Relaxed structures from a DFT study of Sc on Al's site at the antiphase boundary on (110) in NiAl (Pm-3m)

They can include metastable forms and reference structures, such as a clean host or a free molecule. Learned potentials proposed many of the starting structures, and made any amorphous part.

A guest at one site (Al71Ni72Sc), relaxed in r2SCAN:
144
Lattice="0 8.1003 0 -8.5917 0 0 -1.4319 -2.842 24.3886" pbc="T T T"
Al -7.165 0.416 0.949
Al -4.301 0.417 0.95
Al -1.436 0.416 0.949
Ni -8.596 2.442 0.95
Ni -5.734 2.44 0.949
Ni -2.868 2.443 0.948
Al -7.164 4.467 0.95
Al -4.302 4.467 0.95
Al -1.436 4.468 0.95
Ni -8.595 6.492 0.951
Ni -5.733 6.491 0.951
Ni -2.869 6.493 0.956
Ni -8.595 0.416 2.972
Ni -5.734 0.416 2.973
Ni -2.868 0.415 2.97
Al -7.164 2.442 2.968
Al -4.302 2.441 2.966
Al -1.435 2.442 2.967
Ni -8.595 4.467 2.972
Ni -5.734 4.467 2.973
Ni -2.869 4.466 2.967
Al -7.164 6.493 2.972
Al -4.302 6.493 2.972
Al -1.435 6.493 2.972
Al -7.165 0.419 4.998
Al -4.3 0.423 4.993
Al -1.438 0.422 4.993
Ni -8.593 2.448 4.984
Ni -5.736 2.448 4.984
Ni -2.869 2.447 4.975
Al -7.165 4.476 4.997
Al -4.301 4.473 4.99
Al -1.438 4.472 4.99
Ni -8.597 6.497 4.991
Ni -5.733 6.499 4.991
Ni -2.869 6.497 4.991
Ni -8.603 0.427 7.02
Ni -5.728 0.427 7.019
Ni -2.87 0.429 7.027
Al -7.165 2.449 7.009
Al -4.294 2.451 6.994
Al -1.444 2.45 6.994
Ni -8.603 4.482 7.016
Ni -5.729 4.483 7.015
Ni -2.869 4.486 7.015
Al -7.165 6.501 7.024
Al -4.302 6.502 7.008
Al -1.435 6.502 7.008
Ni -8.612 2.44 8.999
Ni -5.718 2.437 8.998
Ni -2.871 2.433 9.018
Al -7.165 4.478 9.04
Al -4.296 4.452 9.041
Al -1.444 4.452 9.042
Ni -8.628 6.483 9.043
Ni -5.703 6.482 9.042
Ni -2.87 6.484 9.029
Al -7.165 0.391 9.05
Al -4.3 0.415 9.053
Al -1.439 0.415 9.054
Al -4.275 2.425 11.024
Al -1.464 2.426 11.023
Al -7.165 6.492 11.018
Al -4.27 6.481 11.038
Al -1.47 6.481 11.038
Ni -8.656 0.356 11.084
Ni -5.673 0.356 11.081
Ni -2.868 0.392 11.076
Sc -7.165 2.437 11.123
Ni -8.648 4.509 11.054
Ni -5.682 4.508 11.054
Ni -2.87 4.453 11.06
Ni -4.269 -0.398 13.218
Ni -1.468 -0.398 13.219
Ni -7.165 -0.329 13.175
Al -2.868 1.648 13.247
Ni -4.341 3.674 13.175
Ni -1.398 3.675 13.175
Al -8.586 5.715 13.237
Al -5.743 5.715 13.237
Al -2.869 5.662 13.242
Al -8.655 1.615 13.301
Al -5.673 1.614 13.3
Ni -7.166 3.701 13.304
Al -8.597 -0.383 15.218
Al -5.731 -0.384 15.217
Al -2.868 -0.395 15.23
Ni -7.164 1.651 15.242
Al -8.613 3.669 15.239
Al -5.716 3.669 15.238
Al -2.869 3.667 15.199
Ni -7.164 5.706 15.241
Ni -4.304 5.69 15.224
Ni -1.433 5.689 15.224
Ni -4.279 1.636 15.256
Ni -1.459 1.636 15.257
Ni -7.164 -0.422 17.237
Ni -4.292 3.637 17.248
Ni -1.443 3.637 17.248
Ni -4.299 -0.419 17.251
Ni -1.437 -0.419 17.251
Al -8.599 1.614 17.261
Al -5.73 1.613 17.261
Al -2.869 1.616 17.272
Ni -7.164 3.63 17.251
Al -8.598 5.665 17.257
Al -5.731 5.665 17.257
Al -2.868 5.664 17.251
Al -8.594 -0.406 19.27
Al -5.735 -0.406 19.27
Al -2.868 -0.406 19.274
Ni -7.164 1.618 19.276
Ni -4.3 1.619 19.288
Ni -1.436 1.621 19.289
Al -8.598 3.644 19.272
Al -5.731 3.644 19.272
Al -2.868 3.647 19.275
Ni -7.164 5.665 19.279
Ni -4.301 5.672 19.275
Ni -1.435 5.672 19.275
Al -8.597 -2.423 21.295
Al -5.732 -2.423 21.295
Al -2.869 -2.424 21.295
Ni -7.164 -0.395 21.294
Ni -4.302 -0.396 21.294
Ni -1.435 -0.396 21.295
Al -8.594 1.628 21.298
Al -5.735 1.627 21.298
Al -2.869 1.627 21.301
Ni -7.164 3.657 21.297
Ni -4.301 3.653 21.296
Ni -1.436 3.653 21.296
Ni -7.164 -2.425 23.314
Ni -4.301 -2.425 23.314
Ni -1.437 -2.425 23.313
Al -8.596 -0.4 23.317
Al -5.734 -0.4 23.316
Al -2.869 -0.4 23.316
Ni -7.164 1.626 23.316
Ni -4.301 1.625 23.318
Ni -1.436 1.624 23.317
Al -8.597 3.651 23.317
Al -5.732 3.651 23.318
Al -2.869 3.65 23.319

A guest at one site (Al71Ni72Sc), relaxed in r2SCAN:
144
Lattice="0 8.1003 0 -8.5917 0 0 -1.4319 -2.842 24.3886" pbc="T T T"
Al -7.165 0.418 0.942
Al -4.302 0.418 0.94
Al -1.436 0.418 0.94
Ni -8.594 2.443 0.948
Ni -5.735 2.443 0.949
Ni -2.869 2.444 0.946
Al -7.165 4.468 0.948
Al -4.302 4.469 0.948
Al -1.436 4.469 0.948
Ni -8.594 6.493 0.949
Ni -2.869 6.494 0.945
Ni -5.735 6.493 0.95
Ni -8.593 0.415 2.964
Ni -5.736 0.416 2.964
Ni -2.869 0.415 2.953
Al -7.165 2.446 2.972
Al -4.3 2.443 2.962
Al -1.438 2.443 2.961
Ni -8.597 4.466 2.974
Ni -5.733 4.466 2.974
Ni -2.869 4.465 2.976
Al -7.165 6.489 2.972
Al -4.299 6.492 2.962
Al -1.438 6.492 2.962
Al -7.165 0.424 4.994
Al -4.289 0.423 4.97
Al -1.449 0.422 4.97
Ni -8.608 2.45 4.979
Ni -5.722 2.45 4.979
Ni -2.869 2.454 4.983
Al -7.165 4.473 5.005
Al -4.305 4.473 4.995
Al -1.434 4.473 4.995
Ni -8.608 6.497 4.981
Ni -5.723 6.497 4.981
Ni -2.87 6.489 4.985
Ni -8.637 0.433 6.97
Ni -5.693 0.433 6.969
Ni -2.871 0.433 7.001
Al -4.297 2.447 7.016
Al -1.442 2.447 7.016
Al -7.165 2.472 6.997
Ni -8.623 4.483 7.036
Ni -5.71 4.482 7.035
Ni -2.869 4.485 7.018
Al -7.165 6.479 6.997
Al -4.297 6.508 7.018
Al -1.441 6.508 7.018
Ni -5.691 2.487 9.049
Sc -7.165 0.411 9.065
Al -4.27 0.402 9.062
Al -1.468 0.403 9.061
Ni -2.87 2.441 9.053
Ni -8.64 2.487 9.05
Al -7.166 4.453 9.066
Al -4.273 4.455 9.066
Al -1.465 4.455 9.066
Ni -8.635 6.425 9.054
Ni -5.696 6.424 9.053
Ni -2.868 6.467 9.053
Al -4.297 2.419 11.046
Al -1.443 2.419 11.047
Al -4.294 6.481 11.048
Al -1.445 6.482 11.049
Ni -8.636 0.388 11.14
Ni -5.694 0.387 11.138
Ni -2.869 0.393 11.098
Al -7.165 2.458 11.065
Ni -8.626 4.447 11.081
Ni -5.704 4.446 11.08
Ni -2.869 4.445 11.094
Al -7.165 6.442 11.058
Ni -7.163 -0.374 13.204
Ni -4.291 -0.384 13.233
Ni -1.448 -0.384 13.233
Al -2.868 1.638 13.249
Ni -7.165 3.689 13.206
Ni -4.301 3.669 13.209
Ni -1.438 3.669 13.209
Al -8.605 5.697 13.245
Al -5.724 5.696 13.245
Al -2.868 5.689 13.249
Al -8.599 1.646 13.259
Al -5.729 1.646 13.258
Al -8.594 -0.386 15.217
Al -5.734 -0.386 15.218
Al -2.868 -0.385 15.228
Ni -7.164 1.639 15.237
Ni -4.299 1.642 15.236
Ni -1.438 1.642 15.236
Al -8.596 3.666 15.215
Al -5.733 3.666 15.216
Al -2.868 3.664 15.216
Ni -7.164 5.687 15.225
Ni -4.299 5.69 15.235
Ni -1.437 5.69 15.235
Ni -7.164 -0.415 17.239
Ni -4.301 -0.413 17.244
Ni -1.434 -0.412 17.245
Ni -7.163 3.636 17.24
Ni -4.301 3.639 17.237
Ni -1.434 3.639 17.238
Al -8.596 1.618 17.255
Al -5.732 1.618 17.256
Al -2.868 1.62 17.258
Al -8.595 5.668 17.252
Al -5.734 5.668 17.252
Al -2.868 5.668 17.256
Al -8.595 -0.402 19.268
Al -5.733 -0.402 19.268
Al -2.869 -0.402 19.269
Ni -7.164 1.625 19.279
Ni -4.301 1.623 19.278
Ni -1.435 1.622 19.277
Al -8.596 3.648 19.267
Al -5.732 3.648 19.266
Al -2.868 3.648 19.265
Ni -7.164 5.674 19.273
Ni -4.301 5.674 19.274
Ni -1.436 5.673 19.275
Al -8.596 -2.422 21.29
Al -5.734 -2.422 21.29
Al -2.868 -2.421 21.29
Ni -7.165 -0.393 21.291
Ni -4.301 -0.396 21.293
Ni -1.436 -0.396 21.292
Al -8.597 1.629 21.293
Al -5.732 1.629 21.294
Al -2.869 1.628 21.293
Ni -7.164 3.656 21.29
Ni -4.3 3.655 21.291
Ni -1.438 3.655 21.29
Ni -7.166 -2.424 23.307
Ni -4.3 -2.422 23.304
Ni -1.435 -2.422 23.307
Al -8.596 -0.397 23.313
Al -5.734 -0.398 23.314
Al -2.868 -0.397 23.314
Ni -7.165 1.627 23.311
Ni -4.3 1.627 23.316
Ni -1.436 1.628 23.311
Al -8.597 3.652 23.312
Al -5.734 3.653 23.314
Al -2.867 3.652 23.314

A guest at one site (Al71Ni72Sc), relaxed in r2SCAN:
144
Lattice="0 8.1003 0 -8.5917 0 0 -1.4319 -2.842 24.3886" pbc="T T T"
Al -7.165 0.415 0.946
Al -4.298 0.418 0.936
Al -1.44 0.418 0.936
Ni -8.594 2.443 0.94
Ni -5.737 2.444 0.94
Ni -2.868 2.444 0.926
Al -7.165 4.472 0.946
Al -4.299 4.47 0.936
Al -1.439 4.47 0.936
Ni -8.598 6.493 0.948
Ni -5.732 6.494 0.948
Ni -2.869 6.494 0.953
Al -4.288 2.443 2.939
Al -1.451 2.443 2.939
Ni -8.61 0.415 2.959
Ni -5.721 0.415 2.959
Ni -2.87 0.408 2.968
Al -7.165 2.443 2.965
Ni -8.609 4.468 2.957
Ni -5.722 4.468 2.957
Ni -2.869 4.475 2.968
Al -7.165 6.494 2.975
Al -4.305 6.493 2.966
Al -1.433 6.493 2.966
Ni -8.638 2.449 4.929
Ni -5.692 2.449 4.929
Al -7.166 0.402 4.976
Al -4.298 0.43 5.001
Al -1.441 0.43 5.001
Ni -2.871 2.448 4.963
Al -7.166 4.499 4.975
Al -4.3 4.468 5
Al -1.44 4.468 5.001
Ni -8.622 6.502 4.996
Ni -5.711 6.501 4.996
Ni -2.869 6.498 4.981
Ni -8.641 0.38 7.043
Ni -5.691 0.379 7.041
Ni -2.87 0.42 7.041
Sc -7.166 2.453 7.017
Al -4.269 2.453 7.024
Al -1.471 2.453 7.023
Ni -8.639 4.54 7.04
Ni -5.694 4.54 7.038
Ni -2.87 4.5 7.038
Al -7.166 6.504 7.027
Al -4.275 6.504 7.026
Al -1.464 6.504 7.026
Al -7.165 0.389 9.094
Al -4.297 0.409 9.077
Al -1.442 0.409 9.078
Ni -8.639 2.427 9.106
Ni -5.692 2.426 9.106
Ni -2.869 2.429 9.082
Al -4.299 4.449 9.073
Al -1.441 4.45 9.073
Al -7.165 4.476 9.096
Ni -8.619 6.481 9.06
Ni -5.711 6.481 9.06
Ni -2.87 6.48 9.072
Al -7.165 2.426 11.045
Al -7.165 6.478 11.042
Ni -8.607 0.394 11.095
Ni -5.721 0.394 11.095
Ni -2.869 0.392 11.09
Al -4.29 2.428 11.073
Al -1.449 2.428 11.074
Ni -8.609 4.448 11.092
Ni -5.72 4.447 11.092
Ni -2.868 4.454 11.086
Al -4.304 6.478 11.055
Al -1.435 6.479 11.055
Ni -7.164 -0.379 13.206
Ni -4.302 -0.381 13.216
Ni -1.435 -0.381 13.215
Al -8.595 1.641 13.247
Al -5.732 1.64 13.246
Ni -7.163 3.67 13.205
Ni -4.297 3.672 13.218
Ni -1.439 3.672 13.218
Al -8.594 5.691 13.242
Al -5.733 5.69 13.242
Al -2.867 5.69 13.246
Al -2.868 1.635 13.254
Al -8.594 -0.387 15.213
Al -5.733 -0.387 15.213
Al -2.868 -0.388 15.216
Ni -7.163 1.638 15.228
Ni -4.301 1.638 15.232
Ni -1.435 1.639 15.232
Al -8.594 3.664 15.213
Al -5.733 3.664 15.214
Al -2.868 3.665 15.219
Ni -7.163 5.689 15.227
Ni -4.302 5.69 15.226
Ni -1.433 5.69 15.227
Ni -7.163 -0.414 17.236
Ni -4.3 -0.415 17.235
Ni -1.435 -0.415 17.237
Ni -7.163 3.637 17.238
Ni -4.3 3.635 17.237
Ni -1.434 3.635 17.237
Al -8.596 5.667 17.25
Al -5.732 5.667 17.25
Al -2.868 5.667 17.249
Al -8.595 1.617 17.251
Al -5.732 1.617 17.251
Al -2.869 1.617 17.252
Al -8.596 -0.404 19.262
Al -5.733 -0.404 19.261
Al -2.868 -0.403 19.261
Ni -7.164 1.622 19.272
Ni -4.3 1.621 19.275
Ni -1.436 1.621 19.272
Al -8.596 3.647 19.263
Al -5.732 3.647 19.264
Al -2.868 3.646 19.263
Ni -7.164 5.672 19.271
Ni -4.3 5.672 19.273
Ni -1.437 5.671 19.271
Al -8.596 -2.422 21.287
Al -5.734 -2.422 21.288
Al -2.867 -2.422 21.288
Ni -7.166 -0.395 21.283
Ni -4.3 -0.395 21.28
Ni -1.435 -0.394 21.284
Al -8.596 1.629 21.288
Al -5.734 1.628 21.289
Al -2.868 1.629 21.289
Ni -7.165 3.655 21.286
Ni -4.3 3.656 21.292
Ni -1.436 3.656 21.286
Ni -7.167 -2.423 23.309
Ni -4.3 -2.423 23.301
Ni -1.434 -2.423 23.307
Al -8.597 -0.397 23.306
Al -5.734 -0.398 23.303
Al -2.867 -0.398 23.303
Ni -7.166 1.627 23.308
Ni -4.301 1.627 23.302
Ni -1.435 1.628 23.307
Al -8.597 3.653 23.311
Al -5.733 3.653 23.311
Al -2.868 3.653 23.312

A guest at one site (Al71Ni72Sc), relaxed in r2SCAN:
144
Lattice="0 8.1003 0 -8.5917 0 0 -1.4319 -2.842 24.3886" pbc="T T T"
Al -7.165 0.396 0.925
Al -4.297 0.424 0.945
Al -1.44 0.424 0.946
Ni -8.636 2.443 0.89
Ni -5.693 2.442 0.89
Ni -2.87 2.443 0.921
Al -7.165 4.489 0.925
Al -4.297 4.462 0.945
Al -1.441 4.462 0.945
Ni -2.869 6.494 0.938
Ni -8.621 6.493 0.951
Ni -5.709 6.493 0.95
Ni -8.639 0.36 2.982
Ni -5.691 0.359 2.979
Ni -2.869 0.401 2.981
Sc -7.165 2.442 2.981
Al -4.268 2.442 2.978
Al -1.469 2.442 2.978
Ni -8.639 4.522 2.98
Ni -5.69 4.521 2.979
Ni -2.869 4.48 2.98
Al -7.164 6.492 2.979
Al -4.275 6.492 2.979
Al -1.463 6.492 2.979
Al -7.165 0.401 5.037
Al -4.298 0.429 5.016
Al -1.44 0.429 5.017
Ni -2.869 2.448 5.033
Al -7.165 4.495 5.037
Al -4.297 4.468 5.016
Al -1.441 4.468 5.016
Ni -8.62 6.498 5.005
Ni -5.709 6.498 5.005
Ni -2.869 6.499 5.018
Ni -8.637 2.45 5.066
Ni -5.693 2.45 5.066
Al -7.165 2.453 7.037
Al -7.165 6.502 7.03
Al -4.305 6.503 7.039
Al -1.434 6.504 7.039
Ni -8.607 0.432 7.06
Ni -5.724 0.432 7.059
Ni -2.87 0.426 7.052
Al -4.288 2.453 7.062
Al -1.45 2.452 7.062
Ni -8.609 4.486 7.059
Ni -5.722 4.486 7.059
Ni -2.869 4.492 7.051
Al -7.165 0.402 9.073
Al -4.3 0.405 9.082
Al -1.439 0.405 9.082
Ni -8.595 2.43 9.065
Ni -5.736 2.431 9.065
Ni -2.87 2.429 9.078
Al -7.165 4.459 9.073
Al -4.299 4.456 9.082
Al -1.44 4.456 9.082
Ni -8.598 6.48 9.06
Ni -5.733 6.48 9.06
Ni -2.869 6.481 9.058
Al -7.165 2.429 11.048
Al -1.435 2.428 11.05
Al -7.165 6.478 11.043
Al -4.302 6.478 11.044
Al -1.437 6.478 11.045
Ni -8.593 0.397 11.081
Ni -5.738 0.396 11.081
Ni -2.869 0.397 11.083
Al -4.304 2.427 11.05
Ni -8.595 4.448 11.08
Ni -5.735 4.447 11.081
Ni -2.869 4.444 11.085
Ni -7.165 -0.378 13.201
Ni -4.3 -0.376 13.199
Ni -1.438 -0.377 13.2
Al -8.595 1.641 13.238
Al -5.733 1.641 13.238
Al -2.869 1.643 13.238
Ni -7.164 3.673 13.203
Ni -4.302 3.674 13.203
Ni -1.436 3.673 13.202
Al -8.596 5.692 13.236
Al -5.732 5.692 13.236
Al -2.869 5.692 13.236
Al -8.596 -0.386 15.203
Al -5.733 -0.386 15.203
Al -2.867 -0.385 15.203
Ni -7.164 1.639 15.22
Ni -4.3 1.639 15.221
Ni -1.436 1.639 15.22
Al -8.596 3.665 15.205
Al -5.732 3.665 15.206
Al -2.869 3.664 15.206
Ni -7.164 5.69 15.218
Ni -4.3 5.69 15.22
Ni -1.436 5.69 15.219
Ni -7.165 -0.415 17.225
Ni -4.299 -0.414 17.221
Ni -1.435 -0.414 17.225
Al -8.596 1.618 17.241
Al -5.733 1.617 17.242
Al -2.867 1.618 17.242
Ni -7.164 3.636 17.228
Ni -4.3 3.637 17.233
Ni -1.435 3.637 17.228
Al -8.596 5.667 17.241
Al -5.734 5.668 17.242
Al -2.867 5.668 17.242
Al -5.734 -0.403 19.249
Al -2.867 -0.403 19.249
Al -8.596 -0.403 19.252
Ni -7.167 1.623 19.265
Ni -4.3 1.622 19.26
Ni -1.434 1.623 19.264
Al -8.596 3.647 19.257
Al -5.733 3.647 19.257
Al -2.867 3.647 19.257
Ni -7.167 5.672 19.265
Ni -4.3 5.672 19.259
Ni -1.434 5.672 19.264
Al -8.597 -2.425 21.285
Al -5.731 -2.423 21.275
Al -2.87 -2.423 21.275
Ni -7.168 -0.395 21.275
Ni -4.3 -0.396 21.263
Ni -1.433 -0.396 21.275
Al -8.596 1.631 21.285
Al -5.731 1.628 21.276
Al -2.87 1.628 21.275
Ni -7.164 3.655 21.283
Ni -4.3 3.654 21.286
Ni -1.437 3.654 21.283
Ni -7.153 -2.426 23.294
Ni -4.301 -2.431 23.302
Ni -1.448 -2.426 23.294
Al -8.596 -0.399 23.304
Al -5.72 -0.398 23.28
Al -2.881 -0.399 23.28
Ni -7.154 1.629 23.294
Ni -4.3 1.634 23.302
Ni -1.447 1.629 23.295
Al -8.597 3.652 23.313
Al -5.736 3.651 23.304
Al -2.866 3.652 23.304

A guest at one site (Al71Ni72Sc), relaxed in r2SCAN:
144
Lattice="0 8.1003 0 -8.5917 0 0 -1.4319 -2.842 24.3886" pbc="T T T"
Sc -7.165 0.419 0.953
Al -4.268 0.418 0.954
Al -1.47 0.419 0.953
Ni -8.639 2.501 0.957
Ni -5.691 2.5 0.954
Ni -2.869 2.46 0.957
Al -7.165 4.468 0.954
Al -4.274 4.469 0.954
Al -1.463 4.469 0.954
Ni -8.638 6.438 0.957
Ni -5.692 6.437 0.955
Ni -2.869 6.479 0.957
Ni -8.636 0.416 3.045
Ni -5.694 0.415 3.045
Ni -2.869 0.415 3.015
Al -4.298 2.435 2.987
Al -1.44 2.436 2.987
Al -7.164 2.464 3.009
Ni -8.62 4.465 2.987
Ni -5.709 4.465 2.986
Ni -2.869 4.465 2.998
Al -7.165 6.471 3.008
Al -4.297 6.498 2.986
Al -1.44 6.499 2.987
Al -7.165 0.424 5.02
Al -4.289 0.423 5.045
Al -1.45 0.423 5.045
Ni -8.608 2.451 5.02
Ni -5.721 2.451 5.02
Ni -2.869 2.455 5.012
Al -7.165 4.474 5.012
Al -4.304 4.473 5.022
Al -1.435 4.474 5.022
Ni -8.608 6.496 5.021
Ni -5.722 6.496 5.02
Ni -2.87 6.49 5.01
Al -7.165 2.456 7.033
Al -4.299 2.454 7.042
Al -1.44 2.453 7.042
Ni -8.599 4.484 7.046
Ni -5.733 4.485 7.046
Ni -2.87 4.485 7.044
Al -7.165 6.5 7.032
Al -4.299 6.503 7.041
Al -1.44 6.503 7.041
Ni -8.594 0.434 7.054
Ni -5.737 0.435 7.054
Ni -2.87 0.435 7.067
Al -7.165 0.405 9.076
Al -4.303 0.405 9.079
Al -1.436 0.405 9.079
Ni -8.596 2.43 9.058
Ni -5.735 2.43 9.059
Ni -2.87 2.43 9.064
Al -7.165 4.455 9.071
Al -4.302 4.455 9.072
Al -1.437 4.455 9.071
Ni -8.596 6.48 9.057
Ni -5.735 6.48 9.058
Ni -2.87 6.481 9.061
Al -7.166 2.428 11.042
Al -4.302 2.428 11.043
Al -1.437 2.427 11.042
Al -7.165 6.477 11.041
Al -4.302 6.477 11.041
Al -1.437 6.478 11.04
Ni -8.595 0.396 11.08
Ni -5.734 0.395 11.081
Ni -2.869 0.395 11.083
Ni -8.596 4.446 11.077
Ni -5.734 4.446 11.077
Ni -2.868 4.447 11.073
Ni -7.165 -0.378 13.198
Ni -4.301 -0.38 13.2
Ni -1.436 -0.379 13.198
Al -8.596 1.641 13.233
Al -5.732 1.641 13.234
Al -2.868 1.64 13.234
Ni -7.164 3.673 13.197
Ni -4.3 3.672 13.199
Ni -1.438 3.672 13.196
Al -8.596 5.691 13.231
Al -5.733 5.691 13.232
Al -2.867 5.691 13.23
Al -8.596 -0.385 15.201
Al -5.734 -0.386 15.202
Al -2.867 -0.386 15.201
Ni -7.165 1.639 15.215
Ni -4.3 1.639 15.22
Ni -1.435 1.64 15.216
Al -8.596 3.663 15.2
Al -5.734 3.664 15.201
Al -2.867 3.664 15.201
Ni -7.166 5.689 15.213
Ni -4.3 5.69 15.21
Ni -1.435 5.69 15.213
Ni -7.166 -0.414 17.226
Ni -4.299 -0.415 17.22
Ni -1.434 -0.414 17.225
Al -8.596 1.617 17.239
Al -5.733 1.617 17.24
Al -2.868 1.617 17.24
Ni -7.166 3.635 17.225
Ni -4.299 3.636 17.219
Ni -1.433 3.635 17.224
Al -8.596 5.667 17.235
Al -5.734 5.667 17.232
Al -2.867 5.667 17.232
Al -5.73 -0.402 19.246
Al -2.87 -0.402 19.246
Al -5.73 3.647 19.246
Al -2.87 3.646 19.246
Ni -4.3 5.672 19.243
Al -8.596 -0.4 19.255
Ni -7.164 1.622 19.263
Ni -4.3 1.623 19.267
Ni -1.437 1.622 19.264
Al -8.596 3.644 19.255
Ni -7.168 5.672 19.256
Ni -1.433 5.672 19.256
Al -8.596 -2.422 21.279
Al -5.72 -2.422 21.255
Al -2.881 -2.422 21.255
Ni -7.153 -0.392 21.27
Ni -4.3 -0.387 21.278
Ni -1.448 -0.393 21.27
Al -8.597 1.628 21.288
Al -5.736 1.629 21.278
Al -2.865 1.629 21.278
Ni -4.301 3.648 21.277
Ni -7.153 3.653 21.27
Ni -1.448 3.653 21.27
Ni -7.125 -2.423 23.249
Ni -1.475 -2.422 23.249
Ni -4.301 -2.423 23.279
Al -8.597 -0.375 23.287
Al -5.729 -0.404 23.309
Al -2.872 -0.404 23.31
Ni -7.14 1.628 23.309
Ni -4.3 1.628 23.295
Ni -1.461 1.628 23.31
Al -8.597 3.631 23.287
Al -5.729 3.659 23.309
Al -2.872 3.66 23.309
